Relaxed structures from a DFT study of Et2O adsorbed on α-cristobalite SiO2(101) with 4.9 single silanols per nm²

They can include metastable forms and reference structures, such as a clean host or a free molecule. Learned potentials proposed many of the starting structures, and made any amorphous part.

A slab (C4H26O65Si32), relaxed in r2SCAN+rVV10 with the first 40 atoms held:
127
Lattice="12.8567 0 0 -2.0524 12.6918 0 0 0 29" pbc="T T F"
H 7.08 2.814 5
H 3.353 5.987 5
H -0.375 9.16 5
H 8.755 12.333 5
H 1.73 0.184 5.474
H 10.859 3.357 5.474
H 7.132 6.53 5.474
H 3.405 9.703 5.474
O 5.86 1.102 6.332
O 2.133 4.275 6.332
O 11.262 7.448 6.332
O 7.535 10.621 6.332
Si 6.589 2.542 6.355
Si 2.862 5.715 6.355
Si -0.866 8.888 6.355
Si 8.264 12.061 6.355
Si 2.254 0.294 6.843
O 9.267 0.518 6.773
Si 11.383 3.467 6.843
O 5.539 3.691 6.773
Si 7.656 6.64 6.843
O 1.812 6.864 6.773
Si 3.929 9.813 6.843
O 10.941 10.037 6.773
O 0 2.816 6.898
O 9.129 5.989 6.898
O 5.402 9.162 6.898
O 1.675 12.335 6.898
Si 5.232 0.017 7.345
O 2.383 1.84 7.29
Si 1.505 3.19 7.345
O 11.512 5.013 7.29
Si 10.634 6.363 7.345
O 7.785 8.186 7.29
Si 6.907 9.536 7.345
O 4.058 11.358 7.29
O 7.806 2.577 7.414
O 4.078 5.75 7.414
O 0.351 8.923 7.414
O 9.48 12.096 7.414
Si 9.108 1.722 7.846
O 10.408 2.679 7.863
Si 5.378 4.891 7.854
O 6.679 5.848 7.863
Si 1.648 8.064 7.852
O 2.953 9.017 7.865
Si 10.781 11.238 7.853
O -0.775 12.195 7.863
O 5.256 0.658 8.822
O 1.53 3.832 8.824
O 10.656 7.012 8.82
O 6.892 10.164 8.835
O 8.94 1.143 9.342
O 1.432 7.488 9.345
O 5.199 4.303 9.35
O 10.596 10.667 9.353
O 0.072 2.176 10.247
O 9.166 5.381 10.233
O 1.756 11.675 10.236
Si 4.587 0.404 10.263
Si 0.86 3.591 10.265
Si 9.977 6.784 10.259
O 5.478 8.53 10.333
Si 6.253 9.95 10.302
O 3.558 1.607 10.591
O -0.159 4.797 10.598
O 8.979 8.003 10.598
O 5.244 11.163 10.652
Si 9.41 1.391 10.869
Si 5.664 4.518 10.889
Si 1.928 7.681 10.876
Si 11.08 10.88 10.886
O 3.39 7.039 11.074
O -0.307 10.267 11.13
O 10.869 0.764 11.16
O 9.544 2.963 11.217
O 7.139 3.913 11.154
O 5.772 6.082 11.257
O 2.062 9.245 11.257
O -1.659 12.448 11.257
O 5.739 0.432 11.393
Si 12.42 1.132 11.383
O 2.02 3.604 11.394
Si 8.682 4.321 11.364
O 11.136 6.779 11.389
Si 4.916 7.446 11.407
O 7.445 9.989 11.396
Si 1.243 10.629 11.371
Si 3.338 2.729 11.739
Si -0.399 5.92 11.743
O 8.334 0.658 11.817
O 4.615 3.717 11.832
O 0.873 6.912 11.836
Si 8.757 9.115 11.757
O 10.03 10.111 11.844
Si 5.038 12.31 11.783
O 8.921 4.982 12.838
O 1.473 11.312 12.836
O -0.204 1.802 12.854
O 4.991 8.03 12.912
H 9.841 4.984 13.143
H 0.71 1.779 13.173
O 2.988 2.001 13.156
O -0.763 5.194 13.157
H 5.831 8.364 13.241
O 8.443 8.4 13.181
H 2.345 11.181 13.23
O 4.839 11.648 13.24
H 3.358 1.123 13.302
H -0.361 4.337 13.334
H 8.714 7.483 13.295
H 7.663 11.456 13.611
H 5.946 1.568 13.856
H 10.028 1.197 14.014
H 5.296 12.152 13.953
H 8.227 2.511 14.088
H 9.136 11.743 14.542
C 8.047 11.807 14.57
C 9.676 0.541 14.821
C 6.274 1.965 14.818
O 8.25 0.607 14.887
C 7.779 1.954 14.921
H 5.904 2.988 14.896
H 7.683 11.144 15.355
H 5.824 1.372 15.616
H 10.089 0.922 15.764
H 8.116 2.422 15.855

A slab (C4H26O65Si32), relaxed in r2SCAN+rVV10 with the first 40 atoms held:
127
Lattice="12.8567 0 0 -2.0524 12.6918 0 0 0 29" pbc="T T F"
H 7.08 2.814 5
H 3.353 5.987 5
H -0.375 9.16 5
H 8.755 12.333 5
H 1.73 0.184 5.474
H 10.859 3.357 5.474
H 7.132 6.53 5.474
H 3.405 9.703 5.474
O 5.86 1.102 6.332
O 2.133 4.275 6.332
O 11.262 7.448 6.332
O 7.535 10.621 6.332
Si 6.589 2.542 6.355
Si 2.862 5.715 6.355
Si -0.866 8.888 6.355
Si 8.264 12.061 6.355
Si 2.254 0.294 6.843
O 9.267 0.518 6.773
Si 11.383 3.467 6.843
O 5.539 3.691 6.773
Si 7.656 6.64 6.843
O 1.812 6.864 6.773
Si 3.929 9.813 6.843
O 10.941 10.037 6.773
O 0 2.816 6.898
O 9.129 5.989 6.898
O 5.402 9.162 6.898
O 1.675 12.335 6.898
Si 5.232 0.017 7.345
O 2.383 1.84 7.29
Si 1.505 3.19 7.345
O 11.512 5.013 7.29
Si 10.634 6.363 7.345
O 7.785 8.186 7.29
Si 6.907 9.536 7.345
O 4.058 11.358 7.29
O 7.806 2.577 7.414
O 4.078 5.75 7.414
O 0.351 8.923 7.414
O 9.48 12.096 7.414
Si 9.104 1.719 7.848
O 10.408 2.672 7.865
Si 5.38 4.893 7.852
O 6.681 5.849 7.862
Si 1.65 8.064 7.853
O 2.952 9.02 7.863
Si 10.778 11.238 7.852
O -0.775 12.191 7.865
O 5.231 0.645 8.834
O 1.53 3.814 8.831
O 10.666 7.012 8.821
O 6.94 10.183 8.82
O 8.891 1.138 9.339
O 1.46 7.483 9.349
O 10.567 10.665 9.348
O 5.208 4.33 9.356
O 9.237 5.325 10.224
O 5.463 8.524 10.212
Si 4.578 0.429 10.295
O 0.084 2.167 10.289
Si 0.878 3.579 10.283
Si 10.003 6.751 10.261
Si 6.258 9.934 10.254
O 1.725 11.713 10.299
O 3.591 1.657 10.642
O -0.141 4.795 10.597
O 8.966 7.942 10.602
O 5.247 11.144 10.591
Si 9.388 1.337 10.864
Si 5.692 4.556 10.887
Si 1.936 7.702 10.883
Si 11.049 10.859 10.882
O 10.851 0.693 11.075
O 7.162 3.942 11.137
O 3.411 7.096 11.127
O -0.342 10.229 11.1
O 9.529 2.902 11.243
O 2.047 9.27 11.244
O 5.809 6.126 11.254
O -1.696 12.417 11.289
O 5.755 0.42 11.406
Si 12.384 1.112 11.386
O 2.036 3.612 11.407
Si 8.715 4.291 11.365
O 11.158 6.776 11.394
Si 4.954 7.49 11.358
O 7.414 9.934 11.389
Si 1.192 10.634 11.391
Si -0.374 5.913 11.745
Si 8.732 9.068 11.742
O 8.34 0.575 11.832
Si 3.382 2.789 11.794
O 4.644 3.794 11.844
O 0.891 6.915 11.838
O 10 10.068 11.834
Si 5.026 12.254 11.752
O -0.264 1.813 12.832
O 8.962 4.971 12.828
O 5.169 8.201 12.813
O 1.305 11.243 12.888
H 9.878 4.952 13.143
O -0.728 5.18 13.158
H 6.067 8.152 13.168
O 8.393 8.356 13.168
H 4.934 10.573 13.227
H 2.17 11.525 13.205
O 4.77 11.523 13.181
O 3.234 2.143 13.268
H -0.312 4.326 13.325
H 8.748 7.472 13.316
H 2.396 1.712 13.462
H 12.212 1.324 13.608
H 10.026 2.37 13.783
H -1.091 12.122 13.896
H 7.614 12.583 14.019
H 9.477 11.15 14.189
C 9.647 1.938 14.71
H 8.559 2.009 14.689
O 11.499 0.429 14.821
C 10.068 0.496 14.841
C -1.429 11.775 14.873
H -1.048 10.762 15.003
C 9.924 11.778 14.97
H 10.019 2.53 15.547
H -0.988 12.409 15.644
H 9.713 0.064 15.784
H 9.586 11.399 15.942

A slab (C4H26O65Si32), relaxed in r2SCAN+rVV10 with the first 40 atoms held:
127
Lattice="12.8567 0 0 -2.0524 12.6918 0 0 0 29" pbc="T T F"
H 7.08 2.814 5
H 3.353 5.987 5
H -0.375 9.16 5
H 8.755 12.333 5
H 1.73 0.184 5.474
H 10.859 3.357 5.474
H 7.132 6.53 5.474
H 3.405 9.703 5.474
O 5.86 1.102 6.332
O 2.133 4.275 6.332
O 11.262 7.448 6.332
O 7.535 10.621 6.332
Si 6.589 2.542 6.355
Si 2.862 5.715 6.355
Si -0.866 8.888 6.355
Si 8.264 12.061 6.355
Si 2.254 0.294 6.843
O 9.267 0.518 6.773
Si 11.383 3.467 6.843
O 5.539 3.691 6.773
Si 7.656 6.64 6.843
O 1.812 6.864 6.773
Si 3.929 9.813 6.843
O 10.941 10.037 6.773
O 0 2.816 6.898
O 9.129 5.989 6.898
O 5.402 9.162 6.898
O 1.675 12.335 6.898
Si 5.232 0.017 7.345
O 2.383 1.84 7.29
Si 1.505 3.19 7.345
O 11.512 5.013 7.29
Si 10.634 6.363 7.345
O 7.785 8.186 7.29
Si 6.907 9.536 7.345
O 4.058 11.358 7.29
O 7.806 2.577 7.414
O 4.078 5.75 7.414
O 0.351 8.923 7.414
O 9.48 12.096 7.414
Si 1.649 8.065 7.848
Si 9.105 1.718 7.853
O 10.407 2.674 7.864
Si 5.376 4.892 7.852
O 6.68 5.846 7.865
O 2.953 9.018 7.865
Si 10.782 11.239 7.852
O -0.774 12.195 7.862
O 5.264 0.665 8.821
O 1.538 3.837 8.82
O 10.632 6.992 8.834
O 6.932 10.159 8.831
O 8.915 1.135 9.349
O 5.166 4.319 9.349
O 1.435 7.484 9.338
O 10.61 10.676 9.356
O 0.062 2.177 10.211
O 1.784 11.669 10.226
Si 4.601 0.404 10.262
Si 0.856 3.587 10.254
O 9.18 5.366 10.298
Si 9.98 6.775 10.295
O 5.487 8.513 10.29
Si 6.28 9.925 10.284
O 3.565 1.595 10.603
O -0.156 4.795 10.592
O 8.992 8.002 10.645
O 5.261 11.14 10.596
Si 9.391 1.355 10.882
Si 5.648 4.513 10.882
Si 1.934 7.681 10.863
Si -1.762 10.901 10.887
O 10.867 0.749 11.125
O 7.113 3.884 11.102
O 3.396 7.037 11.072
O -0.292 10.287 11.137
O 9.502 2.923 11.242
O 2.075 9.246 11.244
O 5.759 6.071 11.291
O -1.645 12.471 11.255
O 5.757 0.43 11.395
Si 12.409 1.143 11.358
O 2.011 3.587 11.389
Si 8.648 4.287 11.39
O 11.158 6.765 11.405
Si 4.929 7.457 11.386
O 7.439 9.958 11.407
Si 1.261 10.635 11.366
Si 3.331 2.722 11.742
Si 5.029 12.258 11.746
O 8.347 0.568 11.838
O 4.599 3.722 11.834
Si -0.376 5.906 11.752
O 0.886 6.918 11.831
Si 8.784 9.135 11.795
O 10.047 10.139 11.843
O -0.234 1.856 12.812
O 5.134 8.158 12.833
O 1.508 11.313 12.83
O 8.765 4.895 12.888
H 2.424 11.295 13.145
H 0.663 1.806 13.169
O 2.992 2.011 13.17
H -0.47 4.226 13.226
O -0.634 5.176 13.181
H 9.632 5.175 13.202
O 4.675 11.524 13.158
H 3.348 1.128 13.319
O 8.637 8.492 13.271
H 5.085 10.666 13.32
H 7.802 8.058 13.466
H 4.76 7.661 13.608
H 2.547 8.669 13.792
H 6.39 5.782 13.889
H 2.244 6.176 13.983
H 4.129 4.766 14.206
C 2.168 8.211 14.707
H 1.079 8.255 14.673
O 4.055 6.744 14.813
C 2.622 6.778 14.819
C 6.066 5.445 14.874
H 6.47 4.443 15.02
C 4.563 5.415 14.977
H 6.495 6.102 15.632
H 2.516 8.797 15.559
H 2.268 6.322 15.751
H 4.237 5.041 15.955

A slab (C4H26O65Si32), relaxed in r2SCAN+rVV10 with the first 40 atoms held:
127
Lattice="12.8567 0 0 -2.0524 12.6918 0 0 0 29" pbc="T T F"
H 7.08 2.814 5
H 3.353 5.987 5
H -0.375 9.16 5
H 8.755 12.333 5
H 1.73 0.184 5.474
H 10.859 3.357 5.474
H 7.132 6.53 5.474
H 3.405 9.703 5.474
O 5.86 1.102 6.332
O 2.133 4.275 6.332
O 11.262 7.448 6.332
O 7.535 10.621 6.332
Si 6.589 2.542 6.355
Si 2.862 5.715 6.355
Si -0.866 8.888 6.355
Si 8.264 12.061 6.355
Si 2.254 0.294 6.843
O 9.267 0.518 6.773
Si 11.383 3.467 6.843
O 5.539 3.691 6.773
Si 7.656 6.64 6.843
O 1.812 6.864 6.773
Si 3.929 9.813 6.843
O 10.941 10.037 6.773
O 0 2.816 6.898
O 9.129 5.989 6.898
O 5.402 9.162 6.898
O 1.675 12.335 6.898
Si 5.232 0.017 7.345
O 2.383 1.84 7.29
Si 1.505 3.19 7.345
O 11.512 5.013 7.29
Si 10.634 6.363 7.345
O 7.785 8.186 7.29
Si 6.907 9.536 7.345
O 4.058 11.358 7.29
O 7.806 2.577 7.414
O 4.078 5.75 7.414
O 0.351 8.923 7.414
O 9.48 12.096 7.414
Si 9.105 1.718 7.854
O 10.408 2.674 7.864
Si 5.377 4.892 7.854
O 6.68 5.847 7.863
Si 1.652 8.066 7.852
O 2.953 9.022 7.862
Si 10.78 11.238 7.854
O -0.774 12.193 7.864
O 5.243 0.654 8.826
O 1.523 3.831 8.823
O 10.648 6.998 8.827
O 6.924 10.174 8.825
O 1.467 7.497 9.35
O 8.912 1.147 9.353
O 5.184 4.324 9.355
O 10.584 10.674 9.356
O 0.06 2.155 10.222
O 9.162 5.346 10.236
O 5.45 8.518 10.239
O 1.727 11.686 10.246
Si 4.565 0.412 10.266
Si 0.832 3.58 10.253
Si 9.962 6.756 10.262
Si 6.239 9.933 10.261
O 3.549 1.624 10.598
O -0.205 4.773 10.576
O 8.954 7.975 10.59
O 5.225 11.146 10.587
Si 9.369 1.361 10.893
Si 5.637 4.535 10.897
Si 1.913 7.698 10.896
Si 11.044 10.882 10.897
O 10.843 0.761 11.152
O 7.106 3.926 11.161
O 3.388 7.103 11.159
O -0.342 10.276 11.15
O 9.479 2.927 11.268
O 5.756 6.101 11.275
O 2.02 9.263 11.282
O -1.699 12.444 11.286
O 5.725 0.436 11.394
Si 12.391 1.139 11.378
O 1.985 3.607 11.389
Si 8.654 4.309 11.383
O 11.112 6.761 11.401
Si 4.933 7.484 11.386
O 7.394 9.951 11.395
Si 1.206 10.65 11.389
Si 3.31 2.747 11.744
Si -0.418 5.892 11.733
Si 8.72 9.09 11.743
Si 4.994 12.26 11.743
O 8.315 0.569 11.833
O 4.575 3.751 11.833
O 0.85 6.882 11.792
O 9.985 10.092 11.833
O -0.232 1.855 12.826
O 8.895 5 12.841
O 5.178 8.182 12.841
O 1.437 11.352 12.843
O -0.756 5.141 13.141
H 0.673 1.809 13.166
O 2.959 2.022 13.16
H -0.431 4.238 13.245
H 9.803 4.954 13.172
H 6.085 8.133 13.174
O 8.376 8.361 13.158
H 2.331 11.273 13.203
O 4.652 11.526 13.155
H 3.329 1.146 13.314
H 8.75 7.486 13.311
H 5.009 10.642 13.297
H 2.506 5.528 13.546
H -0.966 8.568 13.491
H 3.546 6.619 14.467
C -0.784 8.898 14.515
H -0.111 9.756 14.479
C 2.813 5.815 14.553
O 1.04 7.391 14.733
H 11.122 9.22 14.944
H 3.294 4.956 15.026
C -0.181 7.779 15.334
H 0.873 5.46 15.435
C 1.62 6.265 15.364
H -0.86 6.913 15.369
H 1.919 6.526 16.392
H -0.004 8.102 16.372
